Relaxed surfaces of RbTe2Ac5P4 (P-3m1)

Miller indices refer to the conventional cell with roughly a = 4.6 Å, c = 23.4 Å. A slab's termination, or an adsorbate's site, needn't be the most stable one. Unless it was free, the lattice is the bulk crystal's, which may come from another functional.

A (0001) slab (10 Ac, 8 P, 2 Rb and 4 Te atoms), relaxed in r2SCAN:
24
Lattice="4.5541 0 0 0 7.8879 0 0 0 39.2669" pbc="T T F"
Rb 0 0.005 8.333
Te 0 2.675 10.453
Te 2.277 6.526 10.463
Ac 2.277 1.332 12.427
Ac 0 5.245 12.474
P 0 0 14.248
P 2.277 3.944 14.252
Ac 2.277 6.579 16.044
Ac 0 2.624 16.051
P 2.277 1.315 17.84
P 0 5.258 17.84
Ac 2.277 3.946 19.63
Ac 0 7.886 19.637
P 0 2.629 21.427
P 2.277 6.574 21.426
Ac 2.277 1.32 23.216
Ac 0 5.252 23.223
P 0 0 25.015
P 2.277 3.944 25.018
Ac 0 2.612 26.84
Ac 2.277 6.587 26.793
Te 2.277 1.269 28.813
Te 0 5.305 28.804
Rb 2.277 3.939 30.934

A (0001) slab (5 Ac, 4 P, 1 Rb and 2 Te atoms), relaxed in r2SCAN with the first 7 atoms held:
12
Lattice="4.5541 0 0 -2.277 3.944 0 0 0 36.7484" pbc="T T F"
Ac 0 2.629 13.53
P 2.277 1.315 15.322
Ac 0 0 17.115
P 0 2.629 18.908
Ac 2.277 1.315 20.7
P 0 0 22.496
Ac 0 2.629 24.294
Te 0 2.629 7.993
Ac 2.277 1.315 9.913
P 0 0 11.813
Te 2.277 1.315 26.372
Rb 0 0 28.68

A (01-14) slab (20 Ac, 16 P, 4 Rb and 8 Te atoms), relaxed in r2SCAN with the first 24 atoms held:
48
Lattice="4.5541 0 0 0 28.1938 0 0 0 26.3887" pbc="T T F"
Te 0 5.03 11.24
Ac 2.277 7.411 11.219
P 0 9.637 11.302
Ac 2.277 11.861 11.387
P 0 14.082 11.474
Rb 2.277 2.207 11.56
Ac 2.277 16.304 11.56
P 0 18.525 11.646
Ac 2.277 20.746 11.733
P 0 22.97 11.818
Ac 2.277 25.196 11.901
Te 0 27.578 11.88
Te 2.277 7.237 14.509
Ac 0 9.618 14.487
P 2.277 11.844 14.571
Ac 0 14.068 14.656
P 2.277 16.289 14.742
Rb 0 4.414 14.829
Ac 0 18.511 14.829
P 2.277 20.732 14.915
Ac 0 22.953 15.002
Te 2.277 1.591 15.148
P 2.277 25.177 15.087
Ac 0 27.403 15.17
Te 2.277 2.933 7.676
Ac 0 5.232 8.007
Rb 0 0.007 8.08
P 2.277 7.537 8.161
Ac 0 9.707 8.247
P 2.277 11.961 8.332
Ac 0 14.139 8.424
P 2.277 16.364 8.496
Te 2.277 25.23 8.489
Ac 0 18.532 8.597
P 2.277 20.734 8.662
Ac 0 22.865 8.73
Ac 2.277 11.949 17.658
P 0 14.08 17.727
Ac 2.277 16.282 17.792
Te 0 9.584 17.899
P 0 18.45 17.892
Ac 2.277 20.675 17.965
P 0 22.853 18.057
Ac 2.277 25.108 18.142
P 0 27.277 18.227
Rb 2.277 6.614 18.309
Ac 2.277 1.388 18.381
Te 0 3.688 18.713

A (01-13) slab (30 Ac, 24 P, 6 Rb and 12 Te atoms), relaxed in r2SCAN with the first 30 atoms held:
72
Lattice="9.1082 0 0 -2.277 26.1917 0 0 0 26.4558" pbc="T T F"
Te 2.277 25.133 11.433
Te 6.831 25.133 11.433
Rb 2.277 1.782 11.469
Rb 6.831 1.782 11.469
Te 0 4.622 11.504
Te 4.554 4.622 11.504
Ac 2.277 6.988 11.78
Ac 6.831 6.988 11.78
P 0 9.186 12.14
P 4.554 9.186 12.14
Ac 2.277 11.382 12.502
Ac 6.831 11.382 12.502
P 0 13.575 12.865
P 4.554 13.575 12.865
Ac 2.277 15.768 13.228
Ac 6.831 15.768 13.228
P 0 17.962 13.591
P 4.554 17.962 13.591
Ac 2.277 20.154 13.954
Ac 6.831 20.154 13.954
P 0 22.35 14.316
P 4.554 22.35 14.316
Ac 2.277 24.549 14.676
Ac 6.831 24.549 14.676
Te 2.277 0.722 14.952
Te 6.831 0.722 14.952
Rb 0 3.563 14.987
Rb 4.554 3.563 14.987
Te 2.277 6.404 15.022
Te 6.831 6.404 15.022
Te 2.28 3.18 7.62
Te 6.83 3.196 7.58
Rb -0.009 0.555 7.69
Ac 0.001 5.341 8.304
Ac 4.554 5.315 8.309
P 2.279 7.603 8.785
P 6.83 7.6 8.797
Ac 0.001 9.697 9.117
Ac 4.554 9.693 9.115
P 2.277 11.925 9.48
P 6.832 11.926 9.479
Ac 0 14.052 9.845
Ac 4.554 14.051 9.845
P 2.277 16.265 10.183
P 6.831 16.265 10.183
Ac -0.001 18.388 10.568
Ac 4.555 18.388 10.568
P 2.277 20.596 10.886
P 6.831 20.606 10.885
Ac 0.014 22.684 11.28
Ac 4.54 22.684 11.28
Ac 0.014 8.853 15.176
Ac 4.54 8.853 15.176
P 2.277 10.94 15.57
P 6.831 10.931 15.571
Ac -0.001 13.148 15.888
Ac 4.555 13.148 15.888
P 2.277 15.271 16.273
P 6.831 15.272 16.273
Ac 0 17.485 16.61
Ac 4.554 17.484 16.61
P 2.277 19.611 16.975
P 6.831 19.611 16.977
Ac 0 21.844 17.341
Ac 4.554 21.84 17.339
P 2.275 23.934 17.67
P 6.833 23.937 17.659
Ac 2.277 0.03 18.147
Ac 6.83 0.004 18.152
Te 4.552 2.164 18.836
Rb 6.84 4.79 18.766
Te 0.001 2.149 18.876
